Relaxed structures from a DFT study of P on Mo's site at the 1/2⟨111⟩ edge dislocation in Mo (Im-3m)

They can include metastable forms and reference structures, such as a clean host or a free molecule. Learned potentials proposed many of the starting structures, and made any amorphous part.

The defect in the dipole's cell (Mo608P), relaxed in PBEsol with the first 430 atoms held:
609
Lattice="39.4671 0 0 0.48 30.9928 -2.5555 0 0 7.6665" pbc="T T T"
Mo 0.737 15.525 -1.279
Mo 19.166 15.548 -1.276
Mo 3.352 15.666 -1.283
Mo 16.553 15.688 -1.271
Mo 5.978 15.79 -1.285
Mo 13.926 15.808 -1.269
Mo 8.623 15.868 -1.281
Mo 11.278 15.875 -1.274
Mo 19.305 20.083 -1.265
Mo 3.249 20.169 -1.292
Mo 16.651 20.191 -1.264
Mo 5.921 20.255 -1.288
Mo 8.605 20.305 -1.281
Mo 11.294 20.31 -1.274
Mo 13.979 20.27 -1.267
Mo 19.516 24.539 -1.283
Mo 3.116 24.606 -1.279
Mo 16.776 24.633 -1.279
Mo 5.853 24.684 -1.278
Mo 8.585 24.732 -1.278
Mo 11.314 24.739 -1.277
Mo 14.043 24.704 -1.277
Mo 19.711 28.874 -1.284
Mo 2.982 28.958 -1.275
Mo 16.897 29.002 -1.282
Mo 5.782 29.067 -1.276
Mo 8.563 29.141 -1.276
Mo 14.105 29.103 -1.283
Mo 11.332 29.156 -1.281
Mo 7.921 9.15 -0.061
Mo 0.536 0.027 -0.001
Mo 17.433 0.123 -0.001
Mo 3.369 0.162 -0.002
Mo 6.193 0.287 -0.003
Mo 14.602 0.259 -0.001
Mo 8.998 0.365 -0.001
Mo 11.792 0.355 -0.001
Mo 26 4.092 0.002
Mo 28.751 4.053 -0.001
Mo 31.499 4.063 -0.003
Mo 34.255 4.121 -0.004
Mo 23.237 4.174 0.003
Mo 37.024 4.211 -0.005
Mo 0.342 4.321 -0.009
Mo 20.457 4.281 0.006
Mo 3.151 4.448 -0.015
Mo 17.654 4.41 0.012
Mo 6.005 4.602 -0.018
Mo 14.806 4.567 0.015
Mo 11.882 4.737 0
Mo 8.942 4.756 -0.001
Mo 26.061 8.509 -0.007
Mo 28.769 8.474 -0.003
Mo 31.477 8.481 0.001
Mo 34.185 8.527 0.005
Mo 23.36 8.578 -0.009
Mo 36.887 8.604 0.007
Mo 20.668 8.673 -0.008
Mo 39.581 8.703 0.005
Mo 2.783 8.817 0
Mo 17.996 8.785 -0.003
Mo 15.368 8.926 0.015
Mo 5.402 8.957 -0.021
Mo 10.372 9.237 0.008
Mo 28.786 12.909 -0.006
Mo 31.459 12.915 0.003
Mo 26.12 12.958 -0.013
Mo 34.122 12.977 0.009
Mo 23.472 13.054 -0.015
Mo 36.768 13.08 0.011
Mo 20.845 13.179 -0.012
Mo 39.395 13.207 0.009
Mo 2.541 13.349 0.006
Mo 18.233 13.32 -0.008
Mo 5.145 13.5 0.004
Mo 15.631 13.474 -0.004
Mo 7.76 13.626 0.002
Mo 13.021 13.609 -0.001
Mo 10.391 13.67 0
Mo 20.969 17.727 0.007
Mo 2.426 17.883 -0.013
Mo 18.353 17.864 0.012
Mo 5.066 17.995 -0.012
Mo 15.719 17.981 0.014
Mo 7.724 18.072 -0.007
Mo 10.396 18.096 0.002
Mo 13.065 18.064 0.01
Mo 2.286 22.367 -0.008
Mo 15.813 22.448 0.007
Mo 18.508 22.36 0.006
Mo 4.986 22.452 -0.007
Mo 7.693 22.509 -0.004
Mo 10.401 22.529 0.001
Mo 13.109 22.507 0.004
Mo 2.124 26.756 0.004
Mo 18.688 26.756 -0.007
Mo 4.898 26.854 0.002
Mo 7.657 26.924 0.001
Mo 10.407 26.95 0
Mo 13.156 26.926 -0.003
Mo 15.914 26.857 -0.004
Mo 21.696 30.924 -0.001
Mo 12.836 9.119 0.058
Mo 4.847 6.682 1.25
Mo 7.726 6.818 1.226
Mo 22.242 2.038 1.281
Mo 38.969 2.127 1.272
Mo 19.421 2.17 1.283
Mo 2.33 2.26 1.269
Mo 16.58 2.319 1.285
Mo 5.179 2.408 1.269
Mo 8.033 2.543 1.271
Mo 13.721 2.477 1.281
Mo 10.875 2.571 1.279
Mo 25.12 6.316 1.276
Mo 27.85 6.268 1.276
Mo 30.578 6.262 1.276
Mo 33.309 6.298 1.277
Mo 22.385 6.396 1.278
Mo 36.044 6.367 1.277
Mo 19.643 6.496 1.283
Mo 38.785 6.46 1.275
Mo 2.066 6.567 1.267
Mo 16.886 6.612 1.296
Mo 14.068 6.742 1.31
Mo 11.056 6.852 1.3
Mo 27.882 10.699 1.27
Mo 30.571 10.69 1.277
Mo 33.258 10.725 1.284
Mo 22.534 10.842 1.262
Mo 25.2 10.752 1.264
Mo 35.934 10.801 1.29
Mo 38.594 10.906 1.29
Mo 1.764 11.03 1.288
Mo 19.887 10.957 1.265
Mo 17.268 11.093 1.27
Mo 4.369 11.178 1.281
Mo 14.681 11.264 1.281
Mo 6.945 11.353 1.271
Mo 12.107 11.42 1.286
Mo 9.524 11.462 1.274
Mo 22.646 15.356 1.27
Mo 38.463 15.43 1.279
Mo 20.036 15.499 1.276
Mo 1.608 15.573 1.275
Mo 17.425 15.642 1.284
Mo 4.225 15.71 1.271
Mo 6.857 15.822 1.271
Mo 14.804 15.772 1.287
Mo 9.509 15.879 1.276
Mo 12.163 15.86 1.284
Mo 20.184 20.042 1.288
Mo 4.138 20.201 1.263
Mo 14.872 20.248 1.29
Mo 17.538 20.157 1.291
Mo 6.814 20.276 1.27
Mo 9.502 20.311 1.276
Mo 12.19 20.302 1.284
Mo 4.029 24.635 1.277
Mo 17.689 24.604 1.276
Mo 6.765 24.704 1.276
Mo 9.495 24.739 1.278
Mo 12.223 24.732 1.278
Mo 14.953 24.684 1.278
Mo 20.653 28.828 1.27
Mo 1.106 28.876 1.282
Mo 3.917 28.997 1.28
Mo 17.833 28.961 1.272
Mo 6.712 29.097 1.28
Mo 12.255 29.145 1.275
Mo 15.033 29.074 1.272
Mo 9.486 29.154 1.278
Mo 37.95 4.246 2.55
Mo 1.275 4.361 2.545
Mo 4.096 4.495 2.539
Mo 6.971 4.659 2.537
Mo 26.964 8.493 2.55
Mo 21.564 8.639 2.547
Mo 24.26 8.552 2.547
Mo 6.254 9.014 2.521
Mo 8.748 9.203 2.507
Mo 27.007 12.936 2.544
Mo 24.353 13.019 2.54
Mo 21.718 13.135 2.542
Mo 19.102 13.271 2.546
Mo 0.676 17.796 2.544
Mo 3.303 17.923 2.542
Mo 5.95 18.025 2.544
Mo 3.185 22.398 2.547
Mo 5.887 22.475 2.549
Mo 19.617 26.718 2.547
Mo 1.48 0.072 2.554
Mo 18.378 0.075 2.554
Mo 4.312 0.206 2.554
Mo 15.544 0.216 2.554
Mo 7.13 0.321 2.553
Mo 12.727 0.331 2.556
Mo 9.93 0.373 2.554
Mo 24.16 4.143 2.558
Mo 26.917 4.074 2.557
Mo 29.666 4.051 2.554
Mo 32.417 4.078 2.552
Mo 35.176 4.148 2.552
Mo 21.386 4.243 2.561
Mo 18.592 4.365 2.566
Mo 15.761 4.51 2.57
Mo 12.871 4.684 2.567
Mo 9.923 4.78 2.555
Mo 29.671 8.472 2.554
Mo 32.38 8.492 2.558
Mo 35.087 8.55 2.561
Mo 37.787 8.635 2.562
Mo 1.008 8.739 2.56
Mo 18.882 8.746 2.551
Mo 3.665 8.86 2.552
Mo 16.235 8.876 2.562
Mo 13.665 9.045 2.599
Mo 11.18 9.222 2.593
Mo 29.677 12.905 2.552
Mo 32.348 12.93 2.561
Mo 35.006 13.008 2.566
Mo 37.646 13.12 2.566
Mo 0.801 13.253 2.564
Mo 3.409 13.399 2.561
Mo 16.498 13.422 2.551
Mo 6.015 13.547 2.559
Mo 13.892 13.569 2.553
Mo 8.635 13.652 2.557
Mo 11.269 13.661 2.556
Mo 21.838 17.679 2.562
Mo 19.227 17.82 2.566
Mo 16.6 17.945 2.569
Mo 13.952 18.041 2.567
Mo 8.614 18.086 2.55
Mo 11.287 18.092 2.56
Mo 19.405 22.326 2.561
Mo 16.712 22.421 2.562
Mo 8.596 22.52 2.553
Mo 11.304 22.526 2.557
Mo 14.012 22.491 2.56
Mo 3.05 26.791 2.558
Mo 16.837 26.826 2.55
Mo 5.819 26.882 2.557
Mo 8.574 26.938 2.556
Mo 11.323 26.948 2.554
Mo 14.074 26.907 2.552
Mo 39.539 30.976 2.555
Mo 23.177 1.997 3.836
Mo 37.092 2.045 3.829
Mo 20.364 2.124 3.837
Mo 0.443 2.17 3.827
Mo 3.277 2.308 3.824
Mo 17.53 2.267 3.84
Mo 14.674 2.425 3.839
Mo 6.132 2.458 3.825
Mo 8.98 2.568 3.826
Mo 11.822 2.555 3.837
Mo 26.031 6.296 3.831
Mo 28.759 6.262 3.831
Mo 31.488 6.269 3.831
Mo 34.22 6.318 3.832
Mo 23.297 6.366 3.832
Mo 36.957 6.397 3.832
Mo 0.233 6.494 3.828
Mo 20.558 6.461 3.835
Mo 2.987 6.605 3.816
Mo 17.809 6.572 3.845
Mo 5.788 6.724 3.801
Mo 8.73 6.847 3.791
Mo 26.093 10.73 3.821
Mo 28.778 10.691 3.827
Mo 31.467 10.697 3.834
Mo 34.152 10.747 3.842
Mo 23.421 10.809 3.817
Mo 36.823 10.834 3.845
Mo 20.767 10.916 3.819
Mo 39.476 10.945 3.845
Mo 18.138 11.045 3.824
Mo 2.636 11.076 3.842
Mo 5.231 11.236 3.833
Mo 15.54 11.203 3.832
Mo 7.805 11.399 3.826
Mo 12.967 11.376 3.841
Mo 10.387 11.468 3.835
Mo 23.518 15.311 3.824
Mo 20.905 15.451 3.829
Mo 39.334 15.478 3.833
Mo 2.48 15.62 3.828
Mo 18.296 15.595 3.837
Mo 15.679 15.732 3.841
Mo 5.101 15.752 3.825
Mo 7.739 15.848 3.828
Mo 13.045 15.837 3.841
Mo 10.394 15.881 3.835
Mo 2.362 20.134 3.819
Mo 18.423 20.121 3.846
Mo 5.028 20.23 3.821
Mo 15.762 20.221 3.846
Mo 7.709 20.293 3.827
Mo 10.398 20.313 3.834
Mo 13.085 20.288 3.841
Mo 18.602 24.572 3.83
Mo 4.942 24.661 3.832
Mo 7.675 24.72 3.832
Mo 10.405 24.741 3.833
Mo 13.133 24.72 3.833
Mo 15.864 24.66 3.832
Mo 2.045 28.918 3.836
Mo 18.771 28.919 3.827
Mo 4.851 29.034 3.835
Mo 15.964 29.04 3.828
Mo 7.638 29.122 3.835
Mo 13.179 29.128 3.829
Mo 10.409 29.159 3.832
Mo 15.018 6.695 3.86
Mo 12.106 6.833 3.881
Mo 19.324 0.027 5.11
Mo 2.425 0.117 5.11
Mo 5.254 0.248 5.109
Mo 16.488 0.17 5.109
Mo 8.065 0.348 5.109
Mo 13.663 0.298 5.111
Mo 10.86 0.369 5.109
Mo 25.081 4.116 5.113
Mo 27.834 4.061 5.111
Mo 30.582 4.054 5.108
Mo 33.335 4.097 5.107
Mo 22.313 4.207 5.115
Mo 36.099 4.179 5.106
Mo 19.526 4.322 5.119
Mo 38.878 4.283 5.103
Mo 2.211 4.403 5.099
Mo 5.047 4.546 5.093
Mo 16.71 4.458 5.126
Mo 13.843 4.626 5.127
Mo 7.948 4.712 5.099
Mo 10.895 4.772 5.108
Mo 25.16 8.528 5.103
Mo 27.866 8.482 5.106
Mo 30.574 8.474 5.11
Mo 33.283 8.508 5.114
Mo 22.462 8.607 5.102
Mo 35.988 8.576 5.117
Mo 19.774 8.708 5.104
Mo 38.685 8.668 5.117
Mo 1.898 8.776 5.114
Mo 17.114 8.829 5.112
Mo 4.54 8.907 5.101
Mo 14.512 8.981 5.139
Mo 7.095 9.082 5.061
Mo 9.574 9.234 5.087
Mo 27.895 12.919 5.101
Mo 30.568 12.907 5.111
Mo 25.235 12.986 5.096
Mo 33.236 12.951 5.118
Mo 35.888 13.042 5.121
Mo 22.594 13.093 5.096
Mo 19.972 13.224 5.099
Mo 38.521 13.163 5.121
Mo 1.672 13.3 5.119
Mo 4.277 13.45 5.115
Mo 17.365 13.37 5.104
Mo 14.762 13.523 5.107
Mo 6.886 13.59 5.114
Mo 12.146 13.64 5.111
Mo 9.513 13.667 5.112
Mo 1.55 17.84 5.099
Mo 20.099 17.774 5.12
Mo 17.478 17.906 5.124
Mo 4.184 17.96 5.098
Mo 14.837 18.013 5.123
Mo 6.836 18.051 5.101
Mo 9.504 18.094 5.109
Mo 12.177 18.081 5.118
Mo 4.085 22.426 5.103
Mo 17.611 22.392 5.118
Mo 6.79 22.494 5.105
Mo 9.499 22.527 5.11
Mo 12.207 22.519 5.113
Mo 14.913 22.471 5.117
Mo 3.974 26.824 5.113
Mo 17.761 26.792 5.105
Mo 6.739 26.905 5.112
Mo 9.491 26.947 5.111
Mo 12.239 26.94 5.108
Mo 14.993 26.884 5.107
Mo 20.75 30.972 5.11
Mo 12.011 9.179 5.168
Mo 6.746 6.771 6.35
Mo 24.11 1.959 6.391
Mo 21.304 2.08 6.392
Mo 38.03 2.085 6.383
Mo 1.385 2.214 6.382
Mo 18.477 2.218 6.394
Mo 4.227 2.357 6.38
Mo 15.628 2.372 6.396
Mo 7.084 2.505 6.384
Mo 12.77 2.521 6.391
Mo 9.927 2.575 6.386
Mo 24.209 6.34 6.387
Mo 26.94 6.28 6.386
Mo 29.668 6.26 6.387
Mo 32.398 6.281 6.387
Mo 35.132 6.341 6.387
Mo 21.472 6.427 6.389
Mo 37.871 6.428 6.387
Mo 1.149 6.53 6.381
Mo 18.727 6.533 6.397
Mo 3.913 6.644 6.367
Mo 15.956 6.653 6.412
Mo 13.098 6.794 6.433
Mo 9.837 6.851 6.375
Mo 26.987 10.712 6.378
Mo 29.674 10.688 6.385
Mo 32.363 10.709 6.392
Mo 24.31 10.779 6.374
Mo 35.044 10.772 6.399
Mo 21.649 10.878 6.373
Mo 37.71 10.868 6.401
Mo 0.888 10.987 6.401
Mo 19.011 11 6.377
Mo 3.505 11.125 6.396
Mo 16.403 11.146 6.383
Mo 6.089 11.297 6.385
Mo 13.826 11.325 6.396
Mo 8.665 11.438 6.381
Mo 11.248 11.452 6.396
Mo 24.392 15.267 6.378
Mo 21.775 15.403 6.383
Mo 37.592 15.383 6.391
Mo 27.112 19.635 -1.28
Mo 29.692 19.567 -1.28
Mo 32.254 19.624 -1.273
Mo 24.531 19.794 -1.273
Mo 34.844 19.757 -1.278
Mo 37.441 19.921 -1.289
Mo 21.933 19.951 -1.267
Mo 0.599 20.055 -1.292
Mo 27.911 24.144 -1.295
Mo 31.352 24.169 -1.305
Mo 25.039 24.299 -1.296
Mo 22.261 24.426 -1.293
Mo 37.091 24.394 -1.264
Mo 39.841 24.509 -1.277
Mo 28.255 28.424 -1.301
Mo 31.089 28.418 -1.281
Mo 33.932 28.529 -1.281
Mo 25.401 28.573 -1.287
Mo 22.544 28.732 -1.287
Mo 36.794 28.693 -1.274
Mo 39.631 28.833 -1.275
Mo 34.284 24.264 -1.246
Mo 26.187 17.439 0.006
Mo 28.804 17.358 0.003
Mo 31.433 17.365 -0.001
Mo 34.051 17.457 -0.007
Mo 23.576 17.575 0.005
Mo 36.662 17.599 -0.007
Mo 39.272 17.747 -0.01
Mo 28.888 21.804 -0.007
Mo 31.334 21.808 0.026
Mo 26.391 21.943 -0.025
Mo 33.839 21.969 0.031
Mo 23.829 22.119 -0.002
Mo 36.418 22.136 0
Mo 21.186 22.251 0.004
Mo 39.07 22.262 -0.007
Mo 30.14 26.208 -0.017
Mo 27.197 26.308 -0.028
Mo 33.097 26.329 0.021
Mo 24.307 26.489 -0.015
Mo 35.975 26.503 0.008
Mo 21.481 26.635 -0.012
Mo 38.799 26.642 0.006
Mo 30.14 30.617 -0.009
Mo 27.35 30.664 -0.004
Mo 32.94 30.673 -0.006
Mo 24.531 30.783 -0.002
Mo 35.759 30.793 -0.003
Mo 38.594 30.93 -0.001
Mo 25.995 24.25 1.245
Mo 30.586 1.844 1.273
Mo 25.042 1.925 1.28
Mo 27.82 1.852 1.277
Mo 33.359 1.9 1.272
Mo 36.155 2.004 1.273
Mo 27.912 15.145 1.273
Mo 30.562 15.133 1.277
Mo 25.271 15.231 1.269
Mo 33.209 15.184 1.283
Mo 35.844 15.291 1.283
Mo 27.982 19.619 1.283
Mo 30.543 19.576 1.29
Mo 25.392 19.732 1.279
Mo 33.124 19.656 1.285
Mo 35.709 19.815 1.271
Mo 22.803 19.901 1.286
Mo 38.313 19.969 1.264
Mo 1.48 20.096 1.263
Mo 29.013 24.188 1.303
Mo 32.362 24.157 1.296
Mo 35.23 24.313 1.299
Mo 23.18 24.384 1.261
Mo 38.009 24.435 1.287
Mo 1.289 24.542 1.277
Mo 20.429 24.502 1.271
Mo 29.203 28.415 1.261
Mo 26.358 28.517 1.265
Mo 32.039 28.46 1.269
Mo 34.891 28.59 1.277
Mo 23.492 28.683 1.267
Mo 37.742 28.741 1.281
Mo 34.923 17.501 2.548
Mo 37.532 17.649 2.548
Mo 27.233 21.893 2.516
Mo 24.695 22.066 2.546
Mo 0.495 22.299 2.547
Mo 31.135 26.216 2.538
Mo 28.137 26.275 2.546
Mo 25.252 26.436 2.533
Mo 22.418 26.588 2.543
Mo 28.285 30.639 2.55
Mo 27.059 17.404 2.559
Mo 29.681 17.353 2.558
Mo 32.306 17.387 2.553
Mo 24.443 17.524 2.561
Mo 32.189 21.82 2.592
Mo 29.712 21.948 2.608
Mo 34.694 22.032 2.573
Mo 22.073 22.213 2.559
Mo 37.298 22.182 2.552
Mo 34.071 26.392 2.561
Mo 36.925 26.552 2.564
Mo 39.732 26.682 2.561
Mo 31.071 30.624 2.55
Mo 25.474 30.736 2.553
Mo 33.876 30.708 2.552
Mo 36.703 30.839 2.553
Mo 22.642 30.876 2.555
Mo 28.743 1.842 3.832
Mo 25.972 1.892 3.834
Mo 31.509 1.856 3.827
Mo 34.29 1.933 3.828
Mo 28.795 15.133 3.828
Mo 31.445 15.14 3.835
Mo 26.15 15.197 3.826
Mo 34.09 15.216 3.838
Mo 36.718 15.336 3.838
Mo 28.836 19.591 3.826
Mo 31.4 19.598 3.847
Mo 26.247 19.674 3.83
Mo 33.992 19.689 3.836
Mo 23.669 19.849 3.839
Mo 36.574 19.869 3.826
Mo 21.059 19.997 3.844
Mo 39.188 20.014 3.819
Mo 26.923 24.195 3.789
P 30.584 24.178 3.821
Mo 24.121 24.346 3.811
Mo 21.342 24.464 3.825
Mo 38.929 24.473 3.837
Mo 2.202 24.575 3.833
Mo 30.14 28.4 3.827
Mo 27.304 28.471 3.825
Mo 32.985 28.487 3.827
Mo 24.445 28.627 3.824
Mo 35.843 28.64 3.835
Mo 21.596 28.781 3.825
Mo 38.688 28.788 3.837
Mo 33.35 24.207 3.869
Mo 36.162 24.355 3.852
Mo 27.932 17.376 5.113
Mo 30.557 17.353 5.11
Mo 33.179 17.419 5.108
Mo 25.315 17.48 5.116
Mo 35.795 17.547 5.105
Mo 22.707 17.626 5.116
Mo 38.402 17.7 5.102
Mo 28.048 21.799 5.094
Mo 30.516 21.92 5.092
Mo 25.551 22.014 5.093
Mo 35.553 22.086 5.119
Mo 22.955 22.167 5.111
Mo 38.183 22.224 5.105
Mo 1.391 22.333 5.103
Mo 20.297 22.289 5.117
Mo 29.192 26.149 5.076
Mo 32.136 26.295 5.115
Mo 26.223 26.369 5.092
Mo 35.03 26.446 5.123
Mo 23.359 26.541 5.095
Mo 37.86 26.598 5.118
Mo 1.196 26.721 5.115
Mo 20.546 26.678 5.101
Mo 29.213 30.618 5.105
Mo 32.003 30.644 5.105
Mo 26.416 30.695 5.107
Mo 34.816 30.747 5.106
Mo 23.587 30.829 5.11
Mo 37.648 30.884 5.108
Mo 33.013 21.891 5.162
Mo 29.664 1.837 6.386
Mo 26.896 1.87 6.39
Mo 32.434 1.876 6.382
Mo 35.221 1.967 6.384
Mo 29.678 15.13 6.387
Mo 27.03 15.168 6.382
Mo 32.329 15.156 6.391
Mo 34.968 15.252 6.395
